Relaxed structures from a DFT study of AlMe2Cl adsorbed on bare Ti(0001)

They can include metastable forms and reference structures, such as a clean host or a free molecule. Learned potentials proposed many of the starting structures, and made any amorphous part.

A slab (AlC2ClH6Ti64, net moment 6.5 μB), relaxed in r2SCAN+rVV10 with the first 32 atoms held:
74
Lattice="11.7103 0 0 -5.8552 10.1414 0 0 0 28" pbc="T T F"
Ti 0 1.69 5
Ti 2.928 1.69 5
Ti 5.855 1.69 5
Ti 8.783 1.69 5
Ti -1.464 4.226 5
Ti 1.464 4.226 5
Ti 4.391 4.226 5
Ti 7.319 4.226 5
Ti -2.928 6.761 5
Ti 0 6.761 5
Ti 2.928 6.761 5
Ti 5.855 6.761 5
Ti -4.391 9.296 5
Ti -1.464 9.296 5
Ti 1.464 9.296 5
Ti 4.391 9.296 5
Ti 1.464 0.845 7.313
Ti 4.391 0.845 7.313
Ti 7.319 0.845 7.313
Ti 10.246 0.845 7.313
Ti 0 3.381 7.313
Ti 2.928 3.381 7.313
Ti 5.855 3.381 7.313
Ti 8.783 3.381 7.313
Ti -1.464 5.916 7.313
Ti 1.464 5.916 7.313
Ti 4.391 5.916 7.313
Ti 7.319 5.916 7.313
Ti -2.928 8.451 7.313
Ti 0 8.451 7.313
Ti 2.928 8.451 7.313
Ti 5.855 8.451 7.313
Ti -0.025 1.714 9.716
Ti 2.933 1.687 9.699
Ti 1.43 4.236 9.715
Ti 4.461 4.277 9.7
Ti 5.859 6.759 9.736
Ti -4.401 9.211 9.7
Ti 1.467 9.294 9.731
Ti 5.75 1.682 9.831
Ti 8.764 1.674 9.773
Ti -1.43 4.206 9.818
Ti 7.348 4.171 9.767
Ti 2.929 6.744 9.763
Ti -2.866 6.763 9.767
Ti 0.005 6.786 9.773
Ti 4.406 9.303 9.763
Ti -1.51 9.39 9.83
Ti 1.466 0.761 11.831
Ti 3.001 3.42 11.83
Ti 7.289 0.834 11.943
Ti 4.409 5.941 11.942
Ti 7.352 5.897 11.908
Ti 5.841 8.423 11.941
Ti -0.006 8.484 11.943
Ti 2.915 8.457 11.937
Ti 10.296 0.845 11.976
Ti 0.175 3.28 12.033
Ti 8.836 3.347 11.989
Ti 5.893 3.392 12.005
Ti -1.408 5.887 11.989
Ti 1.489 5.873 11.976
Ti -2.919 8.412 12.005
Ti 4.294 0.901 12.213
H 4.371 3.838 13.312
H -4.066 9.506 13.317
H 5.252 2.091 13.559
H -2.114 9.617 13.56
C 2.708 0.026 13.702
C 4.259 2.712 13.7
Al 2.222 2.098 14.006
H 4.342 2.922 14.774
H -3.285 9.993 14.776
Cl 1.877 2.298 16.101

A slab (AlC2ClH6Ti64, net moment 7 μB), relaxed in r2SCAN+rVV10 with the first 32 atoms held:
74
Lattice="11.7103 0 0 -5.8552 10.1414 0 0 0 28" pbc="T T F"
Ti 0 1.69 5
Ti 2.928 1.69 5
Ti 5.855 1.69 5
Ti 8.783 1.69 5
Ti -1.464 4.226 5
Ti 1.464 4.226 5
Ti 4.391 4.226 5
Ti 7.319 4.226 5
Ti -2.928 6.761 5
Ti 0 6.761 5
Ti 2.928 6.761 5
Ti 5.855 6.761 5
Ti -4.391 9.296 5
Ti -1.464 9.296 5
Ti 1.464 9.296 5
Ti 4.391 9.296 5
Ti 1.464 0.845 7.313
Ti 4.391 0.845 7.313
Ti 7.319 0.845 7.313
Ti 10.246 0.845 7.313
Ti 0 3.381 7.313
Ti 2.928 3.381 7.313
Ti 5.855 3.381 7.313
Ti 8.783 3.381 7.313
Ti -1.464 5.916 7.313
Ti 1.464 5.916 7.313
Ti 4.391 5.916 7.313
Ti 7.319 5.916 7.313
Ti -2.928 8.451 7.313
Ti 0 8.451 7.313
Ti 2.928 8.451 7.313
Ti 5.855 8.451 7.313
Ti 7.305 4.024 9.589
Ti -2.749 6.825 9.567
Ti 5.698 6.864 9.589
Ti -1.461 9.377 9.739
Ti 8.86 1.64 9.767
Ti -0.021 1.721 9.763
Ti 2.916 1.653 9.752
Ti 1.497 4.227 9.757
Ti -1.544 4.322 9.779
Ti 4.523 4.26 9.804
Ti -0.049 6.681 9.848
Ti 2.849 6.719 9.758
Ti -4.431 9.163 9.759
Ti 1.466 9.298 9.793
Ti 5.803 1.768 9.867
Ti 4.496 9.286 9.857
Ti 7.323 5.93 11.329
Ti -2.932 8.319 11.831
Ti 1.427 0.751 11.911
Ti 2.995 3.379 11.915
Ti 8.713 3.442 11.886
Ti -0.062 3.469 11.925
Ti 4.468 6.005 11.901
Ti -0.07 8.421 11.941
Ti 2.983 8.423 11.947
Ti 10.304 0.807 12.015
Ti 4.369 0.869 12.009
Ti 7.326 0.901 11.954
Ti 1.405 5.886 12.008
Ti 5.961 3.616 12.401
Ti -1.81 5.93 12.517
Ti 6.041 8.201 12.52
Al 7.378 6.052 13.842
H -1.714 6.822 14.544
H -4.889 8.704 14.526
H -1.845 5.019 14.564
H 5.273 7.774 14.556
C -2.414 5.968 14.695
C 6.377 7.693 14.688
Cl 6.303 4.21 14.811
H -2.647 5.997 15.762
H 6.504 7.509 15.757

A slab (AlC2ClH6Ti64, net moment 4.7 μB), relaxed in r2SCAN+rVV10 with the first 32 atoms held:
74
Lattice="11.7103 0 0 -5.8552 10.1414 0 0 0 28" pbc="T T F"
Ti 0 1.69 5
Ti 2.928 1.69 5
Ti 5.855 1.69 5
Ti 8.783 1.69 5
Ti -1.464 4.226 5
Ti 1.464 4.226 5
Ti 4.391 4.226 5
Ti 7.319 4.226 5
Ti -2.928 6.761 5
Ti 0 6.761 5
Ti 2.928 6.761 5
Ti 5.855 6.761 5
Ti -4.391 9.296 5
Ti -1.464 9.296 5
Ti 1.464 9.296 5
Ti 4.391 9.296 5
Ti 1.464 0.845 7.313
Ti 4.391 0.845 7.313
Ti 7.319 0.845 7.313
Ti 10.246 0.845 7.313
Ti 0 3.381 7.313
Ti 2.928 3.381 7.313
Ti 5.855 3.381 7.313
Ti 8.783 3.381 7.313
Ti -1.464 5.916 7.313
Ti 1.464 5.916 7.313
Ti 4.391 5.916 7.313
Ti 7.319 5.916 7.313
Ti -2.928 8.451 7.313
Ti 0 8.451 7.313
Ti 2.928 8.451 7.313
Ti 5.855 8.451 7.313
Ti 5.869 6.613 9.609
Ti 4.268 9.375 9.632
Ti 1.478 4.245 9.729
Ti -4.241 9.389 9.671
Ti 0.02 1.587 9.836
Ti 2.872 1.718 9.813
Ti 5.839 1.673 9.776
Ti 8.828 1.72 9.81
Ti -1.467 4.218 9.765
Ti 4.382 4.225 9.757
Ti 7.361 4.226 9.79
Ti -3 6.825 9.793
Ti 0.016 6.754 9.751
Ti 3.015 6.798 9.786
Ti -1.441 9.239 9.813
Ti 1.468 9.248 9.777
Ti 5.848 8.416 11.5
Ti 7.334 0.818 11.947
Ti 2.937 3.423 11.928
Ti 1.501 5.94 11.941
Ti -1.493 5.955 11.926
Ti 4.321 0.817 12.002
Ti 0.049 3.372 11.969
Ti 5.855 3.384 11.953
Ti 8.773 3.402 11.991
Ti 4.455 5.968 12.02
Ti 7.259 5.983 12.03
Ti 0.029 8.421 11.972
Ti 3.025 8.444 12.04
Ti 10.3 0.714 12.11
Ti -3.025 8.474 12.106
Ti 1.429 0.725 12.215
C -2.772 10.105 13.799
Cl -0.103 1.854 13.93
Al 5.72 8.196 13.921
H 3.991 0.469 14.187
H -2.711 9.095 14.254
H 2.265 0.45 14.36
C 5.797 8.307 15.88
H 5.531 9.309 16.227
H 5.101 7.603 16.345
H 6.796 8.077 16.259

A slab (AlC2ClH6Ti64, net moment 5 μB), relaxed in r2SCAN+rVV10 with the first 32 atoms held:
74
Lattice="11.7103 0 0 -5.8552 10.1414 0 0 0 28" pbc="T T F"
Ti 0 1.69 5
Ti 2.928 1.69 5
Ti 5.855 1.69 5
Ti 8.783 1.69 5
Ti -1.464 4.226 5
Ti 1.464 4.226 5
Ti 4.391 4.226 5
Ti 7.319 4.226 5
Ti -2.928 6.761 5
Ti 0 6.761 5
Ti 2.928 6.761 5
Ti 5.855 6.761 5
Ti -4.391 9.296 5
Ti -1.464 9.296 5
Ti 1.464 9.296 5
Ti 4.391 9.296 5
Ti 1.464 0.845 7.313
Ti 4.391 0.845 7.313
Ti 7.319 0.845 7.313
Ti 10.246 0.845 7.313
Ti 0 3.381 7.313
Ti 2.928 3.381 7.313
Ti 5.855 3.381 7.313
Ti 8.783 3.381 7.313
Ti -1.464 5.916 7.313
Ti 1.464 5.916 7.313
Ti 4.391 5.916 7.313
Ti 7.319 5.916 7.313
Ti -2.928 8.451 7.313
Ti 0 8.451 7.313
Ti 2.928 8.451 7.313
Ti 5.855 8.451 7.313
Ti 4.408 4.086 9.632
Ti 2.782 6.84 9.649
Ti 5.984 6.827 9.632
Ti -1.463 4.229 9.749
Ti 0.022 1.687 9.764
Ti 2.897 1.679 9.838
Ti 5.863 1.672 9.777
Ti 8.758 1.679 9.76
Ti 7.234 4.243 9.784
Ti 1.531 4.279 9.761
Ti -2.915 6.717 9.79
Ti -0.021 6.693 9.765
Ti 4.393 9.194 9.771
Ti -4.425 9.332 9.841
Ti -1.479 9.311 9.813
Ti 1.521 9.343 9.766
Ti 4.389 5.918 11.527
Ti 10.233 0.792 11.912
Ti 0.036 3.413 11.926
Ti 8.772 3.416 11.905
Ti 0.072 8.403 11.885
Ti 7.247 0.867 12.036
Ti 2.962 3.509 11.981
Ti -1.467 5.908 11.991
Ti 7.213 5.897 12.018
Ti 5.774 8.334 12.036
Ti -2.95 8.393 12.012
Ti 2.952 8.394 12.048
Ti 1.422 0.88 12.059
Ti 4.451 0.911 12.099
Ti 5.787 3.381 12.083
Ti 1.552 5.932 12.053
C 5.963 1.751 13.794
Cl -2.986 10.069 13.849
Al 4.391 5.907 13.962
H 6.878 1.274 14.204
H 6.013 2.779 14.215
H 5.15 1.281 14.366
C 4.398 5.869 15.924
H 4.436 4.844 16.305
H 3.498 6.336 16.332
H 5.26 6.404 16.331

A slab (AlC2ClH6Ti64, net moment 9.8 μB), relaxed in rev-vdW-DF2 with the first 32 atoms held:
74
Lattice="11.6682 0 0 -5.8341 10.1049 0 0 0 27.8992" pbc="T T F"
Ti 0 1.684 4.982
Ti 2.917 1.684 4.982
Ti 5.834 1.684 4.982
Ti 8.751 1.684 4.982
Ti -1.459 4.211 4.982
Ti 1.459 4.211 4.982
Ti 4.375 4.211 4.982
Ti 7.293 4.211 4.982
Ti -2.917 6.737 4.982
Ti 0 6.737 4.982
Ti 2.917 6.737 4.982
Ti 5.834 6.737 4.982
Ti -4.375 9.262 4.982
Ti -1.459 9.262 4.982
Ti 1.459 9.262 4.982
Ti 4.375 9.262 4.982
Ti 1.459 0.842 7.287
Ti 4.375 0.842 7.287
Ti 7.293 0.842 7.287
Ti 10.209 0.842 7.287
Ti 0 3.369 7.287
Ti 2.918 3.369 7.287
Ti 5.834 3.369 7.287
Ti 8.751 3.369 7.287
Ti -1.459 5.895 7.287
Ti 1.459 5.895 7.287
Ti 4.375 5.895 7.287
Ti 7.293 5.895 7.287
Ti -2.917 8.421 7.287
Ti 0 8.421 7.287
Ti 2.918 8.421 7.287
Ti 5.834 8.421 7.287
Ti -0.062 1.696 9.624
Ti 7.328 4.141 9.64
Ti 1.417 4.259 9.624
Ti 4.468 4.267 9.639
Ti -2.84 6.74 9.64
Ti 5.818 6.746 9.623
Ti -4.378 9.155 9.639
Ti 1.443 9.272 9.65
Ti 2.889 1.7 9.698
Ti 5.712 1.682 9.733
Ti 8.733 1.682 9.683
Ti -1.448 4.204 9.72
Ti 2.892 6.71 9.699
Ti -0.007 6.754 9.683
Ti 4.385 9.298 9.698
Ti -1.519 9.369 9.733
Ti 7.33 5.873 11.735
Ti 1.374 0.706 11.771
Ti 7.253 0.842 11.818
Ti 2.993 3.509 11.77
Ti 4.404 5.954 11.83
Ti 2.888 8.437 11.822
Ti 5.796 8.366 11.829
Ti -0.02 8.456 11.818
Ti 10.222 0.858 11.888
Ti 0.205 3.25 11.879
Ti 5.925 3.373 11.886
Ti 8.784 3.35 11.872
Ti -1.427 5.875 11.871
Ti 1.451 5.876 11.888
Ti -2.876 8.339 11.886
Ti 4.28 0.897 12.101
H 4.437 3.829 13.331
H -4.014 9.399 13.336
H 5.227 2.092 13.476
H -2.117 9.583 13.477
C 2.683 0.039 13.616
C 4.224 2.709 13.615
Al 2.117 2.146 13.89
H 4.248 2.812 14.716
H -3.226 10.075 14.718
Cl 1.803 2.329 16.005

A slab (AlC2ClH6Ti64, net moment 3.2 μB), relaxed in vdW-DF2 with the first 32 atoms held:
74
Lattice="11.8977 0 0 -5.9488 10.3037 0 0 0 28.448" pbc="T T F"
Ti 0 1.717 5.08
Ti 2.975 1.717 5.08
Ti 5.949 1.717 5.08
Ti 8.924 1.717 5.08
Ti -1.487 4.294 5.08
Ti 1.487 4.294 5.08
Ti 4.461 4.294 5.08
Ti 7.436 4.294 5.08
Ti -2.975 6.869 5.08
Ti 0 6.869 5.08
Ti 2.975 6.869 5.08
Ti 5.949 6.869 5.08
Ti -4.461 9.445 5.08
Ti -1.487 9.445 5.08
Ti 1.487 9.445 5.08
Ti 4.461 9.445 5.08
Ti 1.487 0.859 7.43
Ti 4.461 0.859 7.43
Ti 7.436 0.859 7.43
Ti 10.41 0.859 7.43
Ti 0 3.435 7.43
Ti 2.975 3.435 7.43
Ti 5.949 3.435 7.43
Ti 8.924 3.435 7.43
Ti -1.487 6.011 7.43
Ti 1.487 6.011 7.43
Ti 4.461 6.011 7.43
Ti 7.436 6.011 7.43
Ti -2.975 8.586 7.43
Ti 0 8.586 7.43
Ti 2.975 8.586 7.43
Ti 5.949 8.586 7.43
Ti -0.052 1.717 9.813
Ti 7.476 4.249 9.81
Ti 1.461 4.339 9.813
Ti -2.916 6.856 9.81
Ti 5.954 6.866 9.811
Ti 1.483 9.447 9.839
Ti 5.843 1.708 9.922
Ti 8.901 1.721 9.87
Ti -1.458 4.276 9.914
Ti 4.542 4.332 9.854
Ti -0.014 6.887 9.87
Ti 2.948 6.861 9.877
Ti -4.455 9.357 9.855
Ti -1.532 9.54 9.922
Ti 4.455 9.472 9.877
Ti 2.949 1.732 9.956
Ti 1.363 0.742 12.042
Ti 3.013 3.6 12.042
Ti 7.481 5.985 11.975
Ti 4.48 6.093 12.046
Ti 5.886 8.529 12.045
Ti 7.401 0.849 12.053
Ti 10.415 0.872 12.099
Ti 0.212 3.312 12.109
Ti 6.079 3.447 12.087
Ti 8.938 3.425 12.093
Ti -1.471 6.002 12.093
Ti 1.478 5.999 12.099
Ti -2.92 8.467 12.087
Ti -0.009 8.622 12.054
Ti 2.949 8.601 12.069
Ti 4.414 0.886 12.312
H 4.516 3.857 13.802
H -4.057 9.616 13.803
H 5.169 2.171 13.879
H -2.271 9.894 13.88
C 2.669 0.079 14.06
C 4.241 2.801 14.059
Al 2.121 2.21 14.2
H 2.634 0.06 15.156
H 4.24 2.84 15.155
Cl 1.603 2.51 16.287

A slab (AlC2ClH6Ti64, net moment 9.6 μB), relaxed in rev-vdW-DF2 with the first 32 atoms held:
74
Lattice="11.6682 0 0 -5.8341 10.1049 0 0 0 27.8992" pbc="T T F"
Ti 0 1.684 4.982
Ti 2.917 1.684 4.982
Ti 5.834 1.684 4.982
Ti 8.751 1.684 4.982
Ti -1.459 4.211 4.982
Ti 1.459 4.211 4.982
Ti 4.375 4.211 4.982
Ti 7.293 4.211 4.982
Ti -2.917 6.737 4.982
Ti 0 6.737 4.982
Ti 2.917 6.737 4.982
Ti 5.834 6.737 4.982
Ti -4.375 9.262 4.982
Ti -1.459 9.262 4.982
Ti 1.459 9.262 4.982
Ti 4.375 9.262 4.982
Ti 1.459 0.842 7.287
Ti 4.375 0.842 7.287
Ti 7.293 0.842 7.287
Ti 10.209 0.842 7.287
Ti 0 3.369 7.287
Ti 2.918 3.369 7.287
Ti 5.834 3.369 7.287
Ti 8.751 3.369 7.287
Ti -1.459 5.895 7.287
Ti 1.459 5.895 7.287
Ti 4.375 5.895 7.287
Ti 7.293 5.895 7.287
Ti -2.917 8.421 7.287
Ti 0 8.421 7.287
Ti 2.918 8.421 7.287
Ti 5.834 8.421 7.287
Ti 4.371 4.226 9.625
Ti -2.92 6.577 9.554
Ti -4.54 9.35 9.57
Ti -1.308 9.352 9.567
Ti 8.717 1.699 9.673
Ti 0.021 1.755 9.726
Ti 5.764 1.756 9.699
Ti -1.396 4.224 9.675
Ti 1.437 4.171 9.717
Ti 7.208 4.223 9.684
Ti -0.112 6.795 9.692
Ti 2.946 6.763 9.676
Ti 5.919 6.795 9.718
Ti 1.499 9.174 9.692
Ti 4.337 9.192 9.698
Ti 2.897 1.574 9.767
Ti -2.94 8.432 11.451
Ti 7.24 0.785 11.8
Ti 10.173 0.82 11.781
Ti 3.006 3.397 11.845
Ti 8.757 3.423 11.801
Ti 1.429 5.946 11.758
Ti 4.412 5.885 11.841
Ti 4.388 0.724 11.928
Ti -0.065 3.425 11.948
Ti 5.799 3.404 11.869
Ti -1.534 5.938 11.923
Ti 7.392 5.941 11.906
Ti -0.056 8.452 11.931
Ti 1.425 0.707 11.958
Ti 2.916 8.389 11.958
Ti 5.887 8.439 11.967
C 4.372 7.504 13.564
Cl 1.521 2.535 13.675
Al -3.028 8.456 13.898
H 4.4 6.481 14.016
H 5.253 8.017 14.038
H 3.503 7.984 14.08
C -3.051 8.46 15.869
H -3.856 7.821 16.266
H -2.097 8.082 16.268
H -3.202 9.477 16.265

A slab (AlC2ClH6Ti64, net moment 2.9 μB), relaxed in vdW-DF2 with the first 32 atoms held:
74
Lattice="11.8977 0 0 -5.9488 10.3037 0 0 0 28.448" pbc="T T F"
Ti 0 1.717 5.08
Ti 2.975 1.717 5.08
Ti 5.949 1.717 5.08
Ti 8.924 1.717 5.08
Ti -1.487 4.294 5.08
Ti 1.487 4.294 5.08
Ti 4.461 4.294 5.08
Ti 7.436 4.294 5.08
Ti -2.975 6.869 5.08
Ti 0 6.869 5.08
Ti 2.975 6.869 5.08
Ti 5.949 6.869 5.08
Ti -4.461 9.445 5.08
Ti -1.487 9.445 5.08
Ti 1.487 9.445 5.08
Ti 4.461 9.445 5.08
Ti 1.487 0.859 7.43
Ti 4.461 0.859 7.43
Ti 7.436 0.859 7.43
Ti 10.41 0.859 7.43
Ti 0 3.435 7.43
Ti 2.975 3.435 7.43
Ti 5.949 3.435 7.43
Ti 8.924 3.435 7.43
Ti -1.487 6.011 7.43
Ti 1.487 6.011 7.43
Ti 4.461 6.011 7.43
Ti 7.436 6.011 7.43
Ti -2.975 8.586 7.43
Ti 0 8.586 7.43
Ti 2.975 8.586 7.43
Ti 5.949 8.586 7.43
Ti -2.974 6.718 9.743
Ti 4.459 4.311 9.818
Ti -4.62 9.526 9.765
Ti -1.343 9.527 9.754
Ti 8.892 1.729 9.855
Ti 0.028 1.784 9.921
Ti 5.889 1.779 9.885
Ti 1.467 4.248 9.912
Ti -1.427 4.303 9.86
Ti 7.366 4.3 9.869
Ti -0.106 6.924 9.873
Ti 3.007 6.892 9.873
Ti 6.025 6.919 9.924
Ti 1.53 9.359 9.879
Ti 4.428 9.371 9.892
Ti 2.958 1.614 9.97
Ti -2.992 8.595 11.703
Ti 7.397 0.798 12.033
Ti 10.372 0.839 12.006
Ti 8.937 3.48 12.033
Ti 1.45 6.061 11.985
Ti 3.072 3.475 12.088
Ti 5.915 3.47 12.088
Ti -1.555 6.046 12.148
Ti 4.488 5.993 12.089
Ti 7.547 6.043 12.13
Ti 1.46 0.707 12.198
Ti 4.492 0.736 12.155
Ti -0.077 3.494 12.183
Ti -0.046 8.614 12.154
Ti 2.971 8.555 12.193
Ti 6.009 8.606 12.201
C 4.449 7.664 13.887
Cl 1.536 2.588 13.973
Al -3.014 8.583 14.179
H 4.469 6.653 14.33
H 5.322 8.173 14.344
H 3.584 8.15 14.38
C -3.044 8.581 16.167
H -3.849 7.946 16.55
H -2.101 8.204 16.575
H -3.199 9.59 16.559
